Relaxed structures from a DFT study of an O vacancy near the interface of amorphous Al2O3 on amorphous InGaZn4O7

They can include metastable forms and reference structures, such as a clean host or a free molecule. Learned potentials proposed many of the starting structures, and made any amorphous part.

A periodic cell (Al104Ga22In22O309Zn88, charge +1, net moment 1 μB), relaxed in HSE06:
545
Lattice="11 11 0 -11 11 0 0 0 25.5228" pbc="T T T"
Zn 3.56 4.384 0.023
Al -7.382 12.342 0.018
Al 3.629 12.34 0.032
Zn 3.566 15.385 0.052
Zn 0.563 1.346 0.187
O -2.424 7.77 0.176
Zn 0.555 12.327 0.163
O -5.492 14.884 0.156
O 5.514 14.875 0.176
O -2.438 18.756 0.166
Al -0.296 4.588 0.33
Zn 2.27 6.953 0.337
Al -0.31 15.581 0.339
Zn -0.466 7.901 0.418
Zn -5.907 8.643 0.361
Zn 5.101 8.624 0.363
Zn 2.238 17.983 0.383
Zn -0.481 18.914 0.424
Ga -4.341 11.504 0.459
Ga 6.653 11.495 0.505
O -3.983 9.737 0.562
O 7.01 9.726 0.563
In -3.411 5.836 0.664
In -3.423 16.832 0.657
O -7.793 8.848 0.778
O 3.212 8.829 0.764
O 3.015 5.606 1.426
O -4.987 7.216 1.424
O 6.013 7.189 1.43
Zn -2.389 13.312 1.397
Zn 8.626 13.297 1.414
O 2.987 16.607 1.434
O -7.062 12.86 1.678
O 3.965 12.853 1.692
O -0.559 1.569 1.827
O -0.573 12.555 1.808
O -3.224 3.98 2.059
O -0.111 4.486 2.114
O 0.875 7.597 2.105
In -3.249 8.459 2.101
In 7.743 8.454 2.101
O -4.133 12.366 2.066
O 6.873 12.357 2.113
O -3.254 14.991 2.057
O -0.15 15.471 2.131
O 0.865 18.605 2.096
In -5.315 14.193 2.222
In 5.727 14.193 2.259
Zn 4.47 6.509 2.399
Zn 4.463 17.519 2.369
O -2.35 6.589 2.548
Zn 1.385 5.701 2.57
Zn -8.635 8.912 2.616
Zn 2.376 8.89 2.587
Zn 1.349 16.707 2.574
O -2.322 17.602 2.563
Zn -0.299 10.892 2.752
Zn 10.715 10.903 2.79
O -1.465 9.356 2.95
O -1.48 20.379 2.918
O -9.335 10.687 3.036
O 1.676 10.679 3.027
Ga -7.958 11.959 3.038
Ga 3.057 11.962 3.037
Zn 0.34 2.804 3.156
Zn 0.325 13.777 3.15
O 4.872 15.87 3.301
O 4.844 4.862 3.366
Zn -0.506 7.693 3.529
Zn -0.547 18.7 3.528
In -2.074 4.831 3.637
O -7.221 7.892 3.623
O 3.792 7.912 3.624
O -4.035 9.587 3.641
O 6.931 9.576 3.623
In -2.059 15.817 3.62
O 2.18 2.446 3.809
O -6.623 10.958 3.798
Zn -4.717 11.564 3.757
O 2.168 13.437 3.791
O 4.382 11.011 3.857
Zn 6.29 11.642 3.859
O -5.523 13.457 4.253
Zn -5.709 8.891 4.421
Zn 5.273 8.944 4.439
O 5.526 13.541 4.362
O 1.939 16.441 4.445
O 1.975 5.478 4.463
Ga -2.343 10.033 4.591
Ga 8.617 10.008 4.57
In 3.437 14.853 4.614
O -0.789 3.426 4.684
In 3.413 3.855 4.698
O -0.819 14.345 4.696
Zn -5.251 5.698 4.836
O -0.721 11.168 4.759
O 10.24 11.165 4.773
O 0.92 8.401 4.876
Zn -5.239 16.69 4.858
O 0.879 19.349 4.86
O -1.061 6.342 5.018
O -1.069 17.247 5.032
Zn 2.605 7.341 5.089
Zn 1.056 10.354 5.081
Zn 2.568 18.303 5.067
Zn -10.048 10.296 5.234
O -3.426 5.014 5.284
O -3.324 11.477 5.332
O -3.437 15.947 5.265
O 7.641 11.401 5.37
O -4.67 7.359 5.547
O 6.344 7.324 5.596
In 0.372 4.862 5.73
Zn -6.758 11.407 5.684
Zn 4.233 11.46 5.742
In 0.371 15.807 5.736
O -2.087 19.587 5.688
O -2.108 8.666 5.81
Ga -2.89 6.869 5.9
Zn 9.382 12.548 5.921
Zn -1.567 12.602 5.887
Ga -2.875 17.837 5.912
In -4.526 14.068 5.952
O 4.612 15.635 6.087
O -5.897 9.718 6.172
O 5.059 9.721 6.203
O -8.604 11.218 6.195
O 2.372 11.203 6.215
In 6.416 14.213 6.188
O -6.212 15.458 6.157
O 1.84 3.615 6.631
In -0.274 7.983 6.59
In -0.306 18.904 6.6
O 1.757 14.554 6.685
O 3.194 18.743 6.844
O 3.258 7.702 6.866
Zn -4.353 10.744 6.857
Zn 6.604 10.775 6.928
Zn 1.512 1.683 6.984
O -5.606 12.443 6.966
O 5.348 12.441 7.03
Zn 1.47 12.637 7.044
O 8.155 13.458 7.144
O -2.887 13.559 7.119
Zn -5.755 8.102 7.208
Zn 5.348 8.117 7.252
O 0.522 6.183 7.406
O 0.551 17.138 7.414
O 0.655 20.511 7.404
O -0.314 1.535 7.537
Zn -8.329 9.58 7.46
Zn 2.764 9.573 7.454
O 0.759 9.397 7.611
O -0.375 12.456 7.582
O -2.312 6.906 7.725
O -2.191 17.964 7.711
Zn 4.652 5.057 7.98
Zn 4.644 16.1 7.989
Zn 2.269 6.819 8.249
O 6.226 15.048 8.192
Zn 2.304 17.759 8.229
O 6.725 9.56 8.446
Zn -1.329 2.891 8.534
Ga 1.949 3.835 8.507
O 5.609 6.675 8.525
O -5.451 6.765 8.539
O -4.25 9.717 8.471
Zn -6.799 12.119 8.487
Ga 1.913 14.827 8.536
Zn 4.2 12.197 8.586
Zn -4.033 13.184 8.642
Zn -1.29 13.866 8.574
Zn -0.05 21.88 8.559
Zn 0.025 10.82 8.658
Zn -3.731 5.637 8.837
O -8.441 13.121 8.841
Zn 6.972 13.377 8.809
Zn -0.791 5.75 8.936
O -7.217 10.274 8.908
O 3.814 10.306 8.937
O 2.499 13.107 8.897
Zn -0.831 16.744 8.922
O -5.12 14.875 8.952
O 3.055 5.149 9.086
In -2.73 8.513 9.108
O 3.068 16.105 9.12
Zn -3.832 16.576 9.073
In 8.335 8.484 9.184
O -2.306 15.467 9.281
O 0.363 4.012 9.38
O -2.239 4.494 9.352
O 0.313 15.009 9.4
O -1.537 10.114 9.675
O 9.445 10.172 9.663
O 2.261 18.727 9.839
O 2.391 7.699 9.914
O -5.374 12.354 9.875
O 5.654 12.427 9.927
Zn -5.349 10.257 10.13
Zn 5.676 10.253 10.081
O -9.865 10.993 10.111
O -2.478 13.033 10.068
O 8.543 13.07 10.078
O -0.557 7.123 10.278
O 1.127 10.963 10.288
O -0.643 18.147 10.253
O -3.496 7.105 10.41
Zn -5.509 7.295 10.406
Zn 5.46 7.298 10.379
O -3.518 18.088 10.46
Ga -5.678 14.053 10.572
In -8.222 9.59 10.656
In 2.818 9.613 10.702
Ga -2.515 11.337 10.767
Ga 8.541 11.408 10.843
In -8.872 12.675 10.936
In 2.145 12.678 10.993
Ga -2.598 3.7 11.115
Ga 1.07 7.268 11.085
Ga -2.594 14.673 11.066
Ga 1 18.246 11.054
Zn 3.366 5.165 11.249
O -6.314 8.855 11.24
O 4.75 8.853 11.247
Zn 0.361 4.42 11.339
O -7.329 14.218 11.322
Zn 3.425 16.111 11.298
Zn -0.217 21.04 11.269
Zn -0.288 9.908 11.376
O -3.871 10.365 11.384
O 7.127 10.456 11.374
Ga 5.382 13.486 11.398
O 6.587 14.903 11.379
Zn 0.356 15.377 11.396
O 3.675 14.185 11.471
O -4.343 14.84 11.559
Zn -2.05 6.966 11.73
O 3.488 11.307 11.813
O -1.45 15.94 11.79
Zn -2.059 17.931 11.809
O -1.424 4.951 11.859
O 4.908 6.136 11.918
O -6.084 6.163 11.945
O 1.176 8.82 12.048
O 1.619 16.754 12.042
O 1.116 19.83 11.986
O 0.747 2.699 12.12
O 1.661 5.771 12.083
O -8.009 11.147 12.068
O 9.823 11.462 12.143
O 0.671 13.617 12.105
O -1.328 11.353 12.156
O -1.694 19.699 12.594
O -1.596 8.648 12.657
Zn -4.557 5.327 12.79
Zn -4.614 16.314 12.841
O -2.526 2.645 12.897
Zn -6.321 7.864 13
Zn 4.737 7.862 12.982
Zn 7.662 9.599 13.01
Ga -0.781 12.829 13.031
Ga -0.78 2.011 13.102
Zn -3.262 9.602 13.05
O 5.616 12.659 13.141
O -2.35 13.824 13.077
Al 4.104 11.55 13.42
O -3.018 6.254 13.629
O -3.004 17.187 13.647
Zn -0.054 19.695 13.566
Zn 0.02 8.588 13.714
Zn -1.333 5.322 13.814
Al -8.019 11.044 13.793
Zn -1.653 15.816 13.769
O 3.018 7.55 13.88
O 2.963 18.399 13.93
Al 2.047 6.068 14.044
Al 1.834 16.989 14.048
Zn 1.609 2.832 14.096
O 6.352 8.319 14.117
O -4.669 8.376 14.076
Ga 7.109 13.464 14.11
Zn -6.554 14.065 14.149
Zn 4.291 14.252 14.097
O 2.839 4.433 14.215
O 3.14 12.68 14.241
Ga -3.805 13.399 14.207
Zn 1.513 13.751 14.221
O 2.769 15.459 14.243
O 0.283 17.976 14.231
O 0.25 6.685 14.264
O 4.238 10.006 14.344
O -7.807 12.648 14.321
O 6.168 15.095 14.344
O 0.305 1.287 14.35
O -0.423 3.769 14.389
O 0.15 12.294 14.441
O -4.798 15.091 14.387
O -6.867 9.836 14.453
O -0.103 15.101 14.459
O 7.211 10.646 14.619
O -3.786 10.685 14.637
O -9.392 9.982 14.684
O 1.249 9.669 14.819
Al 2.857 8.946 14.941
Al -3.488 7.341 14.979
Al -3.39 18.327 14.982
Al -8.126 8.698 15.061
Al -5.242 9.829 15.242
Al 5.791 9.779 15.275
Al 0.366 11.028 15.563
Al -10.568 11.108 15.564
O 7.809 12.922 15.757
O -1.915 18.949 15.796
O -2.052 7.849 15.888
O 9.776 10.506 15.893
O -2.993 12.895 15.852
O 4.392 5.721 16.037
O 1.883 5.998 15.979
O -1.266 10.405 15.956
Al -2.851 11.169 16.028
Al 8.147 11.221 15.955
O 1.449 16.741 15.999
Al -0.018 17.878 15.963
Al -0.198 3.803 16.111
Al 3.036 4.437 16.146
Al 0.267 6.701 16.077
Al -5.076 15.807 16.082
Al 5.867 15.798 16.065
O 4.277 16.715 16.068
O -4.281 6.405 16.214
O -6.392 14.256 16.2
O 4.621 14.263 16.182
Al 0.073 15.201 16.211
Al 2.979 15.427 16.177
O 1.532 3.29 16.254
O 1.63 14.199 16.29
O -4.116 17.409 16.281
O -0.851 5.445 16.598
O 3.177 8.434 16.583
O -5.653 11.198 16.56
O 5.354 11.187 16.566
O -1.033 16.639 16.636
O -7.9 8.234 16.694
O -4.772 8.889 16.687
O 6.346 8.911 16.715
O -3.582 4.202 16.961
O 0.342 8.192 17.047
Al -1.271 8.954 16.97
O -3.595 15.182 16.971
O 0.36 19.338 16.973
Al -1.26 20.083 16.957
O 0.918 11.515 17.077
O -10.089 11.613 17.085
Al 4.859 12.798 17.137
O -1.135 2.914 17.232
Al -6.095 12.804 17.163
O -0.941 14.166 17.23
Al 3.514 6.503 17.417
Al 1.669 2.055 17.542
Al 1.631 12.975 17.548
Al 7.983 13.583 17.509
Al -2.85 13.651 17.485
Al 3.555 17.472 17.535
Al -2.405 5.376 17.552
Al -2.508 16.427 17.575
O -3.255 10.883 17.741
O 7.785 10.987 17.695
Al -4.583 7.458 17.79
Al 6.414 7.492 17.83
Al 1.927 8.675 17.826
O 3.091 4.739 17.939
Al 1.863 19.59 17.949
Al -4.929 10.222 17.967
Al 6.105 10.266 17.98
O 3.31 12.52 17.958
O -7.681 12.553 17.953
O 3.074 15.734 17.973
O -4.753 13.35 18.232
O 6.203 13.36 18.211
O -5.949 6.555 18.51
O -3.204 6.601 18.547
O 5.012 6.598 18.459
O 2.405 7.207 18.616
O -3.26 17.626 18.643
O -1.455 9.419 18.676
O 2.392 18.131 18.695
O -1.493 20.45 18.67
O -8.767 10.039 18.827
O 1.112 2.972 18.93
O 2.239 10.033 18.859
O -2.03 12.852 18.908
O 1.166 13.919 18.969
Al -0.78 3.085 19.095
O -1.813 4.584 19.101
O -4.994 8.814 19.095
O 6.003 8.852 19.096
O 8.809 12.911 19.061
Al -0.718 14.137 19.069
O -1.899 15.553 19.123
Al -2.027 11.112 19.199
Al 8.963 11.158 19.241
Al -7.661 11.342 19.242
O -5.904 11.13 19.308
O 5.12 11.157 19.33
Al 3.353 11.338 19.267
Al 2.535 4.21 19.502
Al 2.524 15.153 19.519
Al -5.232 14.106 19.723
Al 5.773 14.096 19.737
O -4.521 4.69 20.079
O 1.143 5.31 20.07
Al -5.789 5.916 20.142
Al 5.194 5.943 20.088
Al -0.973 8.505 20.08
O -7.034 14.116 20.11
O 3.979 14.108 20.127
O -4.556 15.703 20.085
O 1.143 16.267 20.102
O 0.741 19.429 20.082
Al -0.993 19.5 20.059
Al -2.807 5.632 20.151
O 0.749 8.408 20.174
Al -2.831 16.629 20.185
Al 2.032 6.97 20.332
O -0.297 11.233 20.286
O 10.682 11.269 20.26
Al 1.204 10.141 20.439
Al -9.817 10.161 20.415
Al 2.044 17.915 20.387
O -1.666 7.003 20.469
O -3.204 10.858 20.545
O -1.631 17.982 20.479
O 3.572 5.582 20.634
Al -5.937 8.631 20.58
Al 5.056 8.648 20.576
O 7.78 10.82 20.554
O 3.583 16.568 20.681
Al -4.875 11.343 20.823
O -8.545 11.422 20.779
O 2.474 11.413 20.806
O -0.463 3.038 20.936
Al 6.127 11.345 20.868
O -0.463 14.03 20.927
O -7.668 8.316 20.994
O 3.329 8.333 20.977
O -5.074 13.062 21.144
O -5.127 7.155 21.225
O 5.863 7.165 21.197
O 5.937 13.068 21.164
Al 0.572 4.373 21.416
Al 0.572 15.343 21.45
O -5.676 9.994 21.645
O -1.465 20.186 21.638
Al -0.247 1.441 21.665
O -1.48 9.186 21.651
O 5.311 9.992 21.661
Al -0.241 12.431 21.655
Al -6.714 13.625 21.84
Al 4.292 13.624 21.862
O 2.184 3.774 22.035
O -2.617 5.549 22.026
O -2.629 16.562 22.045
O 1.847 6.64 22.138
O 2.193 14.757 22.063
Al -1.968 7.299 22.194
Al -2.569 10.509 22.218
Al 8.427 10.491 22.224
O 1.838 17.639 22.165
Al -1.957 18.3 22.195
O -10.04 10.066 22.344
O 0.972 10.063 22.379
Al 3.286 5.334 22.502
O -1.748 12.147 22.522
O 9.249 12.134 22.526
Al 3.293 16.321 22.54
Al -8.64 11.317 22.57
Al 2.363 11.319 22.591
Al 2.989 8.066 22.743
Al -8.004 8.063 22.764
O -7.029 12.143 22.759
O 3.976 12.148 22.786
O -6.282 15.078 22.816
O 4.728 15.073 22.838
O 1.078 1.615 22.919
O 1.074 12.614 22.936
O -0.207 4.818 22.96
O -3.353 7.919 23.034
O 7.644 7.938 23.004
O -4.141 11.321 22.997
O 6.857 11.317 22.993
O -0.217 15.81 22.977
Al -5.013 7.213 23.108
Al 5.985 7.218 23.082
O -6.778 6.815 23.187
O 4.221 6.821 23.162
Al -2.037 4.59 23.345
O -0.555 7.494 23.273
O -0.551 18.494 23.279
Al -0.372 9.308 23.371
Al -5.917 10.571 23.366
Al 5.081 10.562 23.386
O -3.444 14.389 23.397
O 7.569 14.38 23.415
Al -2.044 15.59 23.352
Al -0.367 20.308 23.367
O -7.733 9.845 23.479
O 3.277 9.843 23.486
Al -3.091 12.671 23.532
Al 0.827 6.358 23.645
Al 7.912 12.658 23.551
Al 0.825 17.353 23.671
Al 1.647 3.265 23.753
Al 1.653 14.259 23.78
O 8.981 9.945 23.887
O -2.018 9.956 23.888
Al -4.957 15.222 23.996
Al 6.054 15.21 24.022
O 2.286 5.092 24.084
O -5.239 8.872 24.082
O 5.765 8.863 24.085
O 2.278 16.085 24.103
O -4.454 5.872 24.236
O 1.947 7.869 24.212
O -4.459 16.881 24.219
O 1.95 18.866 24.23
Al -3.281 8.899 24.549
Al 7.71 8.892 24.543
O -7.985 13.73 24.743
O 3.017 13.731 24.771
Al -8.872 9.572 25
Al 2.13 9.566 24.993
O 0.398 3.167 25.084
O -1.91 4.752 25.126
O 0.309 9.536 25.087
O -5.947 11.415 25.064
O 5.06 11.407 25.083
O 0.398 14.162 25.103
O -1.924 15.734 25.135
O 0.308 20.537 25.075
O -2.966 12.485 25.253
O 8.022 12.469 25.274
O 0.364 6.155 25.418
O 0.343 17.15 25.433
O -8.825 11.319 25.489
O 2.184 11.313 25.497
